Relaxed point defects in Y2HfO5 (Cmcm)

Each is one defect in a periodic cell, named by the atoms that it adds and removes. Nearby atoms may have rearranged, and its site needn't be the most stable one. Unless it was free, the lattice is the bulk crystal's, which may come from another functional.

Y in place of one O atom (Hf10O49Y21, charge +1), loosely relaxed in r2SCAN:
80
Lattice="0 0 -10.8348 0 11.1871 0 10.2271 5.5936 0" pbc="T T T"
Y 2.05 7.152 -10.128
Y 6.146 7.165 -10.12
Y 10.21 7.175 -10.108
Y 4.098 12.739 -10.124
Y 8.205 12.78 -10.119
O 2.046 2.332 -9.9
O 4.102 7.93 -9.897
O 0.005 7.978 -9.911
O 8.173 7.99 -9.902
O 6.159 13.548 -9.907
O 6.115 5.065 -9.563
O 0.08 10.668 -9.555
O 2.052 5.045 -9.545
O 4.106 10.635 -9.547
O 8.188 10.685 -9.549
Hf 6.133 3.632 -8.153
O 4.101 2.976 -8.149
Hf 2.053 3.603 -8.149
O 2.054 8.564 -8.139
O 6.149 8.568 -8.143
O 10.216 8.57 -8.149
Hf 0.029 9.237 -8.144
Hf 4.097 9.198 -8.142
Hf 8.179 9.226 -8.149
O 8.196 14.208 -8.147
O 2.035 5.021 -6.732
O 6.104 5.058 -6.735
O 0.05 10.641 -6.678
O 4.096 10.624 -6.732
O 8.187 10.659 -6.728
O 2.042 2.32 -6.409
O 0.002 7.931 -6.395
O 4.114 7.916 -6.395
O 8.183 7.982 -6.401
O 6.153 13.536 -6.401
Y 2.064 7.125 -6.169
Y 6.157 7.154 -6.157
Y 10.214 7.152 -6.188
Y 4.093 12.725 -6.169
Y 8.193 12.749 -6.199
Y 6.078 4.004 -4.756
Y 2.069 4.008 -4.736
Y 0.092 9.56 -4.698
Y 4.075 9.627 -4.727
Y 8.191 9.643 -4.736
O 0.006 3.194 -4.465
O 4.081 3.215 -4.495
O 2.083 8.768 -4.498
O 6.146 8.868 -4.462
O 8.186 14.674 -4.303
O 2.129 6.091 -4.155
O 4.128 11.718 -4.156
O 8.183 11.785 -4.191
O 6.303 6.135 -4.105
Y 8.188 5.62 -2.759
O 0.041 8.009 -2.753
Hf 0.087 2.114 -2.706
O 2.095 2.652 -2.718
Hf 2.05 7.504 -2.731
Hf 6.08 7.704 -2.712
O 8.17 8.123 -2.716
O 4.079 8.223 -2.724
Hf 4.117 13.125 -2.729
Hf 8.199 13.166 -2.736
O 6.121 13.71 -2.733
O 2.134 6.119 -1.29
O 6.312 6.163 -1.336
O 9.879 6.218 -1.289
O 4.036 11.724 -1.296
O 8.17 11.795 -1.276
O 8.209 14.659 -1.155
O 4.102 3.228 -0.969
O 0.014 3.3 -0.968
O 2.067 8.809 -0.983
O 6.134 8.888 -0.983
Y 0.084 9.659 -0.777
Y 2.087 4.036 -0.716
Y 6.102 4.023 -0.724
Y 4.067 9.635 -0.721
Y 8.189 9.669 -0.713

Y in place of one O atom (Hf10O49Y21, charge +3), loosely relaxed in r2SCAN:
80
Lattice="0 0 -10.8348 0 11.1871 0 10.2271 5.5936 0" pbc="T T T"
Y 2.036 7.144 -10.106
Y 6.124 7.108 -10.113
Y 4.104 12.702 -10.113
Y 8.191 12.737 -10.108
Y -0.001 1.494 -10.009
O 2.026 2.334 -9.902
O 4.08 7.901 -9.897
O 8.201 7.93 -9.9
O -0.001 7.952 -9.922
O 6.148 13.493 -9.897
O 2.107 5.043 -9.546
O 6.151 5.007 -9.542
O 0.001 10.608 -9.527
O 4.078 10.602 -9.542
O 8.121 10.637 -9.545
O 4.089 2.94 -8.139
O 0 2.975 -8.135
Hf 2.072 3.609 -8.129
Hf 6.137 3.57 -8.135
O 2.027 8.494 -8.132
O 6.137 8.536 -8.138
Hf 0 9.15 -8.125
Hf 4.089 9.165 -8.135
Hf 8.154 9.204 -8.128
O 8.2 14.086 -8.132
O 2.115 5.036 -6.71
O 6.148 5.006 -6.732
O 0.002 10.598 -6.718
O 4.08 10.601 -6.732
O 8.113 10.63 -6.709
O 2.031 2.332 -6.379
O 4.077 7.898 -6.375
O 8.196 7.926 -6.379
O 6.15 13.491 -6.375
O -0.001 7.942 -6.347
Y 0 1.506 -6.242
Y 6.125 7.108 -6.164
Y 4.102 12.703 -6.163
Y 2.031 7.134 -6.15
Y 8.196 12.728 -6.148
Y 2.094 3.96 -4.777
Y 8.134 9.553 -4.775
Y 6.108 4.015 -4.738
Y 0.001 9.636 -4.718
Y 4.12 9.61 -4.738
O 4.093 3.209 -4.475
O 6.135 8.802 -4.476
O 2.05 8.827 -4.436
O 8.179 14.422 -4.435
O 10.225 6.22 -4.175
O 6.116 6.106 -4.146
O 4.111 11.7 -4.147
O 1.782 6.085 -4.042
O 8.448 11.68 -4.041
Hf 0.001 1.967 -2.714
O 2.036 2.575 -2.739
Y 0 5.529 -2.659
Hf 6.172 7.517 -2.727
Hf 2.157 7.683 -2.72
O 0.001 8.058 -2.705
O 4.124 8.173 -2.723
O 8.191 8.172 -2.74
Hf 4.057 13.111 -2.728
Hf 8.07 13.277 -2.719
O 6.104 13.764 -2.722
O 1.801 6.101 -1.369
O 8.427 11.694 -1.369
O 0 3.656 -1.266
O 6.118 6.109 -1.297
O 4.108 11.703 -1.297
O 10.223 6.236 -1.223
O 4.107 3.206 -0.973
O 2.049 8.834 -1.002
O 6.121 8.798 -0.972
O 8.181 14.429 -1.002
Y 6.115 4.019 -0.703
Y 0.001 9.635 -0.708
Y 4.114 9.614 -0.703
Y 2.131 3.968 -0.643
Y 8.097 9.562 -0.642

Y in place of one O atom (Hf10O49Y21, charge +5), loosely relaxed in r2SCAN:
80
Lattice="0 0 -10.8348 0 11.1871 0 10.2271 5.5936 0" pbc="T T T"
Y 2.065 7.143 -10.084
Y 6.147 7.104 -10.118
Y 4.081 12.696 -10.118
Y 8.162 12.738 -10.082
Y 0 1.457 -9.953
O 2.004 2.338 -9.903
O 0 7.918 -9.921
O 4.109 7.911 -9.902
O 8.224 7.931 -9.901
O 6.117 13.505 -9.904
O 6.125 5.008 -9.552
O 4.103 10.602 -9.552
O 2.092 5.037 -9.536
O 0 10.577 -9.511
O 8.138 10.632 -9.536
O 0 2.948 -8.122
O 4.06 2.935 -8.125
Hf 2.065 3.617 -8.123
Hf 6.126 3.571 -8.143
O 2.034 8.477 -8.132
O 6.166 8.531 -8.124
Hf 0 9.111 -8.131
Hf 4.101 9.166 -8.143
Hf 8.161 9.211 -8.124
O 8.193 14.072 -8.132
O 2.117 5.048 -6.706
O 6.173 5.013 -6.744
O 0.002 10.556 -6.715
O 4.055 10.608 -6.743
O 8.111 10.643 -6.707
O 4.078 7.907 -6.378
O 6.15 13.499 -6.377
Y 0 1.426 -6.316
O 1.989 2.371 -6.3
O 0 7.941 -6.331
O 8.238 7.965 -6.302
Y 2.031 7.147 -6.154
Y 6.123 7.107 -6.19
Y 4.105 12.703 -6.189
Y 8.197 12.742 -6.154
Y 2.267 4.003 -4.783
Y 6.162 4.035 -4.759
Y 4.065 9.628 -4.757
Y 7.961 9.596 -4.785
Y 0 9.616 -4.704
O 4.157 3.245 -4.48
O 6.072 8.836 -4.482
O 2.033 8.807 -4.411
O 8.195 14.399 -4.41
O 0 0.692 -4.214
O 6.13 6.128 -4.17
O 4.099 11.722 -4.17
O 1.712 6.047 -4.015
O 8.514 11.639 -4.016
O 1.927 2.649 -2.89
O 8.3 8.246 -2.891
Hf 6.163 7.509 -2.737
Hf 2.195 7.68 -2.699
O 0.001 8.029 -2.651
O 4.15 8.128 -2.723
Hf 4.065 13.103 -2.737
Hf 8.036 13.271 -2.698
O 6.08 13.719 -2.723
Hf 10.226 7.452 -2.62
Y 10.226 11.245 -2.536
O 10.226 9.27 -1.365
O 1.83 6.116 -1.339
O 6.18 6.116 -1.317
O 4.045 11.71 -1.318
O 8.396 11.707 -1.336
O 10.226 6.18 -1.194
O 4.064 3.211 -1.019
O 2.074 8.834 -1.008
O 6.163 8.803 -1.02
O 8.155 14.427 -1.009
Y 6.088 4.023 -0.704
Y 0.001 9.565 -0.68
Y 4.14 9.617 -0.704
Y 2.112 3.979 -0.627
Y 8.113 9.57 -0.623

Y in place of one O atom (Hf10O49Y21, charge -1), loosely relaxed in r2SCAN:
80
Lattice="0 0 -10.8348 0 11.1871 0 10.2271 5.5936 0" pbc="T T T"
Y 0.001 1.591 -10.168
Y 2.043 7.129 -10.118
Y 6.129 7.119 -10.119
Y 4.097 12.715 -10.12
Y 8.184 12.722 -10.116
O 2.063 2.312 -9.875
O 0 7.918 -9.921
O 4.081 7.907 -9.891
O 8.163 7.904 -9.875
O 6.146 13.499 -9.891
O 2.098 5.036 -9.55
O 6.143 5.013 -9.543
O -0.001 10.638 -9.54
O 4.086 10.608 -9.543
O 8.13 10.629 -9.547
O 0 3.018 -8.159
O 4.113 2.952 -8.138
Hf 2.046 3.598 -8.131
Hf 6.142 3.579 -8.133
O 2.042 8.531 -8.139
O 6.114 8.546 -8.137
Hf -0.001 9.168 -8.147
Hf 4.085 9.174 -8.132
Hf 8.181 9.19 -8.129
O 8.186 14.124 -8.139
O 2.058 5.014 -6.701
O 6.136 5.017 -6.734
O 0.002 10.549 -6.72
O 4.09 10.612 -6.733
O 8.17 10.605 -6.701
O 2.04 2.283 -6.444
O 0 7.868 -6.409
O 4.085 7.9 -6.382
O 8.186 7.873 -6.446
O 6.142 13.491 -6.383
Y 0.001 1.507 -6.208
Y 6.149 7.131 -6.153
Y 4.077 12.726 -6.152
Y 2.033 7.103 -6.132
Y 8.195 12.695 -6.131
Y 1.971 3.959 -4.669
Y 6.08 4.003 -4.73
Y 8.257 9.55 -4.668
Y 4.15 9.6 -4.729
Y 0.001 9.661 -4.719
O 4.064 3.191 -4.474
O 6.163 8.783 -4.472
O 2.069 8.873 -4.472
O 8.162 14.465 -4.474
O 6.031 6.086 -4.154
O 4.195 11.682 -4.154
O 0.005 0.52 -4.131
O 1.826 6.161 -4.091
O 8.399 11.752 -4.094
Hf 10.226 7.701 -2.806
O 2.101 2.393 -2.715
Hf 6.148 7.497 -2.731
Hf 2.102 7.703 -2.737
O 8.127 7.97 -2.716
O 0.003 8.137 -2.718
O 4.117 8.22 -2.73
Hf 4.077 13.095 -2.73
Hf 8.129 13.291 -2.736
O 6.112 13.819 -2.733
Y 10.223 11.255 -2.513
O 0.002 0.607 -1.288
O 6.038 6.089 -1.288
O 1.961 6.158 -1.301
O 4.184 11.684 -1.29
O 8.261 11.749 -1.296
O 4.122 3.182 -0.97
O 6.107 8.775 -0.972
O 2.045 8.888 -0.992
O 8.184 14.479 -0.992
O -0.001 3.425 -0.924
Y 2.106 3.986 -0.751
Y 6.117 4.009 -0.719
Y 4.112 9.605 -0.718
Y 8.121 9.577 -0.745
Y 0.001 9.704 -0.729

Y in place of one O atom (Hf10O49Y21, charge -3), loosely relaxed in r2SCAN:
80
Lattice="0 0 -10.8348 0 11.1871 0 10.2271 5.5936 0" pbc="T T T"
Y 0.016 1.579 -10.182
Y 2.024 7.132 -10.109
Y 6.147 7.125 -10.108
Y 4.083 12.72 -10.119
Y 8.174 12.733 -10.126
O 2.056 2.307 -9.867
O 4.083 7.889 -9.878
O 8.182 7.894 -9.857
O 6.139 13.491 -9.873
O 10.214 13.513 -9.899
O 2.146 5.033 -9.568
O 0.023 10.63 -9.551
O 8.144 10.633 -9.556
O 6.113 5.012 -9.535
O 4.077 10.61 -9.539
O 0.012 3.051 -8.159
O 4.11 2.943 -8.141
Hf 2.054 3.605 -8.133
Hf 6.126 3.578 -8.122
O 2.035 8.545 -8.141
O 6.131 8.57 -8.148
Hf 4.089 9.168 -8.137
Hf 8.202 9.201 -8.135
O 8.176 14.155 -8.138
Hf 10.217 14.78 -8.14
O 2.112 5.013 -6.692
O 6.056 5.016 -6.728
O 4.084 10.608 -6.739
O 8.18 10.619 -6.707
O 10.223 16.152 -6.702
O 2.043 2.281 -6.461
O 8.207 7.876 -6.473
O 4.101 7.902 -6.428
O 6.141 13.49 -6.391
O 10.218 13.478 -6.424
Y 0.023 1.52 -6.167
Y 6.172 7.126 -6.158
Y 4.073 12.724 -6.151
Y 2.033 7.101 -6.142
Y 8.185 12.714 -6.109
Y 6.038 4.06 -4.683
Y 8.218 9.539 -4.666
Y 0.023 9.628 -4.675
Y 4.151 9.59 -4.733
Y 2.058 4.081 -4.567
O 4.074 3.088 -4.526
O 2.109 8.789 -4.468
O 6.145 8.753 -4.503
O 8.143 14.474 -4.492
O 6.521 6.103 -4.199
O 1.366 6.235 -4.176
O 0.081 0.513 -4.126
O 4.199 11.655 -4.142
O 8.288 11.754 -4.091
Hf 6.127 7.433 -2.751
Hf 2.285 7.518 -2.784
Hf 10.212 7.713 -2.796
O 2.106 2.376 -2.713
O 8.104 7.986 -2.687
O 4.169 8.398 -2.704
Hf 4.077 13.086 -2.733
Hf 8.122 13.315 -2.731
O 10.179 13.813 -2.711
O 6.09 13.852 -2.719
Y 10.139 11.265 -2.565
O 0.015 0.577 -1.291
O 6.189 6.097 -1.255
O 1.716 6.196 -1.254
O 4.188 11.678 -1.289
O 8.2 11.752 -1.295
O 2.085 8.804 -1.012
O 8.166 14.485 -0.95
O 4.109 3.133 -0.921
O 6.109 8.753 -0.934
O 10.222 8.966 -0.893
Y 2.105 4.024 -0.847
Y 8.112 9.56 -0.761
Y 0.036 9.656 -0.774
Y 6.087 4.017 -0.73
Y 4.114 9.602 -0.723

Y in place of one O atom (Hf10O49Y21, charge +2, atomic moments summing to 0.8 μB), loosely relaxed in r2SCAN:
80
Lattice="0 0 -10.8348 0 11.1871 0 10.2271 5.5936 0" pbc="T T T"
Y 0 1.527 -10.054
Y 2.039 7.135 -10.11
Y 6.127 7.108 -10.116
Y 4.095 12.708 -10.117
Y 8.187 12.727 -10.11
O 2.033 2.337 -9.902
O 4.082 7.903 -9.894
O 8.19 7.924 -9.893
O 6.145 13.495 -9.895
O 10.226 13.539 -9.914
O 2.091 5.035 -9.555
O 6.148 5.007 -9.544
O 0 10.626 -9.527
O 4.082 10.606 -9.542
O 8.137 10.631 -9.543
O 4.091 2.946 -8.137
Hf 2.067 3.613 -8.13
Hf 6.138 3.574 -8.135
O 2.03 8.509 -8.133
O 6.134 8.539 -8.136
O 10.226 8.573 -8.141
Hf -0.001 9.162 -8.131
Hf 4.087 9.172 -8.135
Hf 8.157 9.201 -8.13
O 8.196 14.098 -8.133
O 2.101 5.031 -6.703
O 6.154 5.008 -6.731
O 0 10.599 -6.721
O 4.074 10.609 -6.734
O 8.116 10.625 -6.71
O 2.029 2.338 -6.371
O 4.08 7.904 -6.378
O 8.194 7.925 -6.375
O 6.147 13.495 -6.376
O 10.226 13.532 -6.355
Y 0.002 1.51 -6.244
Y 6.128 7.111 -6.162
Y 4.092 12.713 -6.158
Y 2.036 7.129 -6.146
Y 8.192 12.721 -6.145
Y 8.114 9.57 -4.75
Y 2.098 3.986 -4.716
Y 6.109 4.012 -4.73
Y 4.119 9.611 -4.737
Y 10.225 15.239 -4.722
O 4.099 3.204 -4.463
O 6.125 8.792 -4.473
O 2.048 8.861 -4.438
O 8.181 14.433 -4.437
O 10.214 6.212 -4.185
O 4.152 11.694 -4.153
O 1.833 6.136 -4.078
O 6.094 6.101 -4.149
O 8.405 11.695 -4.075
O 8.179 8.108 -2.753
Hf 0.003 1.949 -2.701
O 2.052 2.452 -2.745
Y 0.014 5.574 -2.664
Hf 6.166 7.508 -2.727
Hf 2.145 7.695 -2.719
O 0.005 8.082 -2.709
O 4.122 8.187 -2.721
Hf 4.069 13.094 -2.726
Hf 8.094 13.267 -2.716
O 6.119 13.771 -2.721
O 1.85 6.139 -1.337
O 6.099 6.101 -1.296
O 4.144 11.693 -1.292
O 8.37 11.705 -1.338
O 10.209 6.193 -1.237
O 10.218 9.13 -1.185
O 4.103 3.199 -0.982
O 6.128 8.788 -0.974
O 2.052 8.862 -0.995
O 8.18 14.439 -0.996
Y 2.112 3.987 -0.707
Y 6.111 4.013 -0.711
Y 0 9.632 -0.697
Y 4.122 9.61 -0.706
Y 8.112 9.574 -0.676

Y in place of one O atom (Hf10O49Y21, charge +4, atomic moments summing to 0.5 μB), loosely relaxed in r2SCAN:
80
Lattice="0 0 -10.8348 0 11.1871 0 10.2271 5.5936 0" pbc="T T T"
Y 2.049 7.14 -10.097
Y 6.133 7.105 -10.113
Y 4.094 12.699 -10.113
Y 8.178 12.733 -10.097
Y -0.001 1.472 -9.977
O 2.013 2.338 -9.906
O 0 7.936 -9.924
O 4.092 7.907 -9.9
O 8.213 7.933 -9.905
O 6.135 13.5 -9.9
O 2.101 5.037 -9.542
O 6.14 5.007 -9.545
O 0.001 10.589 -9.524
O 4.09 10.602 -9.545
O 8.13 10.632 -9.542
O 4.074 2.938 -8.132
O 0 2.959 -8.13
Hf 2.07 3.614 -8.127
Hf 6.133 3.571 -8.138
O 2.03 8.483 -8.131
O 6.153 8.533 -8.131
Hf -0.001 9.126 -8.13
Hf 4.094 9.166 -8.137
Hf 8.157 9.208 -8.127
O 8.197 14.075 -8.131
O 2.109 5.035 -6.703
O 6.162 5.009 -6.737
O 0 10.574 -6.722
O 4.067 10.604 -6.736
O 8.12 10.629 -6.703
O 4.078 7.905 -6.373
O 6.149 13.497 -6.373
Y 0 1.45 -6.293
O 2.008 2.346 -6.341
O 0 7.941 -6.336
O 8.218 7.94 -6.342
Y 6.124 7.107 -6.175
Y 4.103 12.701 -6.175
Y 2.034 7.135 -6.149
Y 8.194 12.729 -6.148
Y 2.167 3.976 -4.775
Y 8.061 9.569 -4.775
Y 6.126 4.029 -4.745
Y 0.001 9.629 -4.711
Y 4.103 9.623 -4.744
O 4.111 3.231 -4.481
O 6.117 8.823 -4.481
O 2.045 8.822 -4.424
O 8.184 14.416 -4.424
O 6.121 6.121 -4.156
O 10.225 6.263 -4.201
O 4.106 11.715 -4.156
O 1.755 6.071 -4.032
O 8.473 11.665 -4.031
O 1.994 2.6 -2.797
O 8.234 8.195 -2.798
Hf 0 1.909 -2.654
Hf 6.173 7.516 -2.729
Hf 2.179 7.683 -2.711
O 0.001 8.043 -2.687
O 4.139 8.157 -2.727
Hf 4.056 13.11 -2.73
Hf 8.05 13.277 -2.711
O 6.089 13.749 -2.726
Y 0 5.598 -2.608
O 1.811 6.111 -1.356
O 8.415 11.704 -1.356
O 0 3.669 -1.328
O 6.154 6.116 -1.305
O 4.073 11.71 -1.305
O 10.224 6.209 -1.213
O 4.088 3.21 -0.989
O 2.062 8.834 -1.006
O 6.141 8.802 -0.989
O 8.167 14.428 -1.006
Y 6.101 4.024 -0.704
Y 0.001 9.593 -0.697
Y 4.127 9.618 -0.704
Y 2.122 3.978 -0.641
Y 8.105 9.572 -0.641

Y in place of one O atom (Hf10O49Y21, charge -2, atomic moments summing to 0.7 μB), loosely relaxed in r2SCAN:
80
Lattice="0 0 -10.8348 0 11.1871 0 10.2271 5.5936 0" pbc="T T T"
Y 0.015 1.574 -10.167
Y 2.016 7.131 -10.11
Y 6.144 7.121 -10.102
Y 4.084 12.716 -10.12
Y 8.174 12.745 -10.121
O 2.05 2.314 -9.887
O 4.081 7.883 -9.879
O 8.183 7.912 -9.853
O 6.139 13.495 -9.875
O 10.212 13.53 -9.903
O 2.149 5.03 -9.585
O 0.021 10.636 -9.553
O 6.114 5.014 -9.536
O 4.075 10.603 -9.542
O 8.15 10.645 -9.54
O 0.01 3.035 -8.156
O 4.104 2.943 -8.145
Hf 2.06 3.609 -8.141
Hf 6.121 3.578 -8.124
O 2.029 8.537 -8.142
O 6.136 8.566 -8.141
Hf 4.086 9.166 -8.137
Hf 8.197 9.204 -8.121
O 8.179 14.149 -8.137
Hf 10.22 14.787 -8.139
O 2.113 5.021 -6.703
O 6.061 5.017 -6.727
O 0.009 10.572 -6.702
O 4.072 10.603 -6.739
O 8.159 10.626 -6.697
O 2.048 2.294 -6.452
O 4.094 7.896 -6.419
O 8.21 7.898 -6.441
O 6.141 13.495 -6.391
O 10.215 13.5 -6.408
Y 0.033 1.524 -6.179
Y 6.166 7.125 -6.162
Y 4.077 12.721 -6.155
Y 2.025 7.107 -6.147
Y 8.182 12.727 -6.118
Y 6.043 4.063 -4.686
Y 8.192 9.539 -4.69
Y 0.022 9.618 -4.677
Y 4.142 9.59 -4.734
Y 2.08 4.072 -4.592
O 4.083 3.088 -4.522
O 6.143 8.76 -4.511
O 8.142 14.462 -4.484
O 2.105 8.778 -4.448
O 6.509 6.116 -4.189
O 1.375 6.219 -4.173
O 0.058 0.525 -4.133
O 4.205 11.655 -4.143
O 8.298 11.745 -4.082
Hf 0.031 2.074 -2.774
Hf 2.29 7.505 -2.771
O 2.109 2.353 -2.706
Hf 6.154 7.457 -2.744
O 8.138 8.093 -2.716
O 4.181 8.367 -2.709
Hf 4.09 13.08 -2.731
Hf 8.107 13.315 -2.721
O 10.163 13.802 -2.711
O 6.101 13.85 -2.717
Y 10.124 11.227 -2.605
O 6.252 6.112 -1.259
O 1.619 6.19 -1.264
O 10.223 6.167 -1.294
O 4.196 11.673 -1.29
O 8.206 11.735 -1.308
O 2.088 8.786 -1.017
O 8.162 14.469 -0.95
O 4.11 3.129 -0.923
Y 2.112 4.024 -0.851
O 6.12 8.76 -0.928
O 10.203 8.971 -0.936
Y 0.035 9.64 -0.768
Y 6.082 4.03 -0.729
Y 4.116 9.596 -0.723
Y 8.107 9.565 -0.698

Hf in place of one O atom (Hf11O49Y20, charge +2, atomic moments summing to 1.4 μB), relaxed in r2SCAN:
80
Lattice="0 0 -10.8348 0 11.1871 0 10.2271 5.5936 0" pbc="T T T"
Y -0.001 1.434 -10.132
Y 6.14 7.145 -10.13
Y 2.115 7.158 -10.137
Y 4.086 12.739 -10.128
Y 8.114 12.749 -10.133
O 2.003 2.336 -9.875
O 4.122 7.94 -9.873
O 8.221 7.931 -9.884
O 6.105 13.531 -9.871
O 6.079 5.048 -9.556
O 0.002 7.49 -9.575
O 0.004 10.438 -9.633
O 4.151 10.642 -9.555
O 1.664 5.054 -9.46
O 8.569 10.643 -9.462
O 4.064 2.972 -8.127
Hf 2.026 3.452 -8.127
Hf 6.129 3.639 -8.127
O 2.086 8.644 -8.127
O 6.164 8.554 -8.127
Hf 8.209 9.031 -8.128
Hf 0.002 9.136 -8.127
Hf 4.104 9.231 -8.127
Hf 10.221 11.207 -8.127
O 8.144 14.239 -8.127
O 1.664 5.055 -6.795
O 8.569 10.643 -6.793
O 6.079 5.048 -6.698
O 0.002 7.489 -6.681
O 4.15 10.642 -6.699
O 0.004 10.437 -6.62
O 2.003 2.336 -6.38
O 4.122 7.94 -6.381
O 8.221 7.931 -6.371
O 6.105 13.531 -6.383
Y -0.001 1.434 -6.124
Y 6.14 7.145 -6.125
Y 2.115 7.159 -6.117
Y 4.086 12.739 -6.127
Y 8.114 12.75 -6.121
Y 2.008 4 -4.693
Y 6.121 4.032 -4.691
Y 4.106 9.628 -4.691
Y 8.219 9.593 -4.692
Y 0 9.604 -4.586
O 0.001 3.169 -4.464
O 4.068 3.25 -4.473
O 2.038 8.791 -4.475
O 6.159 8.845 -4.47
O 8.19 14.383 -4.477
O -0.001 0.484 -4.093
O 2.115 6.098 -4.139
O 6.169 6.139 -4.119
O 4.052 11.734 -4.121
O 8.111 11.692 -4.141
Hf 0.001 1.96 -2.71
O 2.029 2.639 -2.71
Hf 2.085 7.511 -2.709
Hf 6.149 7.569 -2.71
O 0 8.118 -2.71
O 4.099 8.196 -2.71
O 8.2 8.232 -2.71
Hf 8.142 13.104 -2.71
Hf 4.077 13.163 -2.71
O 6.127 13.789 -2.71
O -0.001 0.482 -1.329
O 2.115 6.098 -1.28
O 6.17 6.139 -1.3
O 4.052 11.734 -1.299
O 8.11 11.692 -1.279
O 0.001 3.169 -0.956
O 4.068 3.25 -0.948
O 2.038 8.791 -0.944
O 6.159 8.845 -0.95
O 8.19 14.383 -0.943
Y 0 9.604 -0.831
Y 2.008 4 -0.727
Y 6.121 4.032 -0.729
Y 4.106 9.628 -0.729
Y 8.219 9.593 -0.728

Hf in place of one O atom (Hf11O49Y20, charge +4), loosely relaxed in r2SCAN:
80
Lattice="0 0 -10.8348 0 11.1871 0 10.2271 5.5936 0" pbc="T T T"
Y 6.132 7.109 -10.111
Y 2.031 7.151 -10.098
Y 4.095 12.704 -10.112
Y 8.195 12.743 -10.098
Y -0.001 1.461 -9.937
O 2.004 2.353 -9.916
O 4.08 7.9 -9.9
O 8.222 7.948 -9.916
O 0 7.96 -9.926
O 6.147 13.493 -9.901
O 2.103 5.049 -9.562
O 8.126 10.642 -9.56
O 6.169 5.006 -9.539
O 0.001 10.584 -9.524
O 4.06 10.601 -9.539
O 4.079 2.946 -8.14
O 0 2.984 -8.123
Hf 2.074 3.627 -8.127
Hf 6.128 3.569 -8.133
O 2.024 8.461 -8.126
O 6.146 8.541 -8.14
Hf 0 9.132 -8.121
Hf 4.098 9.166 -8.133
Hf 8.151 9.221 -8.126
O 8.203 14.056 -8.126
O 2.113 5.04 -6.694
O 6.159 5.001 -6.729
O 0.001 10.595 -6.727
O 4.07 10.597 -6.729
O 8.116 10.634 -6.692
O 2.019 2.343 -6.367
O 4.079 7.894 -6.372
O 8.207 7.937 -6.366
O 6.148 13.486 -6.371
Y 0 1.493 -6.25
O 0 7.944 -6.342
Y 2.03 7.136 -6.157
Y 6.131 7.106 -6.16
Y 4.095 12.701 -6.159
Y 8.198 12.73 -6.157
Y 2.083 3.955 -4.763
Y 8.145 9.547 -4.762
Y 6.103 4.009 -4.738
Y 0.001 9.633 -4.733
Y 4.124 9.604 -4.738
O 4.085 3.218 -4.461
O 6.143 8.811 -4.462
O 2.043 8.803 -4.434
O 8.186 14.397 -4.433
O 10.224 6.23 -4.174
O 6.119 6.101 -4.147
O 4.107 11.696 -4.147
O 1.611 6.049 -3.978
O 8.621 11.643 -3.978
Hf 0 1.977 -2.722
O 2.03 2.562 -2.729
Hf 6.171 7.507 -2.726
Hf 2.143 7.696 -2.715
O 0.001 8.03 -2.701
O 4.115 8.142 -2.72
O 8.196 8.158 -2.731
Hf 4.058 13.101 -2.726
Hf 8.085 13.289 -2.714
O 6.114 13.732 -2.718
Hf 0.001 5.573 -2.649
O 0 3.855 -1.466
O 1.649 6.094 -1.404
O 8.58 11.688 -1.403
O 6.117 6.11 -1.289
O 4.111 11.705 -1.289
O 10.224 6.303 -1.189
O 4.097 3.222 -0.981
O 2.041 8.828 -1.009
O 6.131 8.812 -0.979
O 8.189 14.423 -1.009
Y 2.121 3.966 -0.659
Y 6.11 4.018 -0.699
Y 4.118 9.614 -0.7
Y 8.106 9.561 -0.659
Y 0.002 9.652 -0.702

Hf in place of one O atom (Hf11O49Y20, charge +6), relaxed in r2SCAN:
80
Lattice="0 0 -10.8348 0 11.1871 0 10.2271 5.5936 0" pbc="T T T"
Y 2.065 7.144 -10.063
Y 6.163 7.114 -10.111
Y 4.064 12.708 -10.111
Y 8.163 12.738 -10.064
Y 0 1.414 -9.885
O 1.967 2.367 -9.945
O 0 7.926 -9.929
O 4.114 7.917 -9.907
O 8.26 7.961 -9.945
O 6.113 13.51 -9.907
O 2.077 5.034 -9.566
O 8.153 10.628 -9.567
O 6.138 5.016 -9.539
O 0 10.544 -9.506
O 4.091 10.61 -9.539
O 0 2.947 -8.111
O 4.043 2.941 -8.13
Hf 2.057 3.637 -8.128
Hf 6.114 3.574 -8.138
O 2.034 8.448 -8.12
O 6.184 8.536 -8.13
Hf 0 9.084 -8.123
Hf 4.114 9.168 -8.138
Hf 8.169 9.231 -8.129
O 8.193 14.042 -8.12
O 2.121 5.038 -6.68
O 6.178 5.005 -6.736
O 0.002 10.538 -6.718
O 4.05 10.6 -6.736
O 8.109 10.632 -6.681
O 4.085 7.902 -6.37
O 6.142 13.495 -6.37
Y 0 1.405 -6.324
O 1.975 2.37 -6.29
O 0 7.928 -6.322
O 8.251 7.963 -6.293
Y 2.036 7.136 -6.167
Y 6.133 7.102 -6.186
Y 4.093 12.696 -6.186
Y 8.192 12.73 -6.167
Y 2.216 3.974 -4.752
Y 6.137 4.03 -4.755
Y 4.091 9.624 -4.755
Y 8.011 9.567 -4.753
Y 0 9.601 -4.722
O 4.125 3.251 -4.47
O 6.103 8.842 -4.472
O 2.036 8.773 -4.4
O 8.191 14.367 -4.401
O 6.119 6.121 -4.168
O 10.225 6.26 -4.217
O 4.107 11.716 -4.168
O 1.548 6.003 -3.941
O 8.68 11.596 -3.942
O 1.957 2.554 -2.847
O 8.269 8.148 -2.849
Hf 0 1.841 -2.655
Hf 6.188 7.49 -2.729
Hf 2.225 7.708 -2.678
O 4.162 8.119 -2.715
Hf 4.04 13.085 -2.729
Hf 8.004 13.301 -2.679
O 6.067 13.71 -2.715
O 0.001 7.985 -2.626
Hf 0 5.822 -2.533
O 0 3.924 -1.758
O 1.689 6.15 -1.34
O 6.161 6.123 -1.294
O 4.064 11.718 -1.294
O 8.538 11.743 -1.341
O 10.224 6.241 -1.159
O 4.037 3.243 -1.019
O 6.192 8.835 -1.018
O 2.079 8.855 -1.024
O 8.149 14.448 -1.025
Y 2.079 3.983 -0.683
Y 6.064 4.036 -0.691
Y 0 9.586 -0.674
Y 4.165 9.63 -0.69
Y 8.149 9.577 -0.683
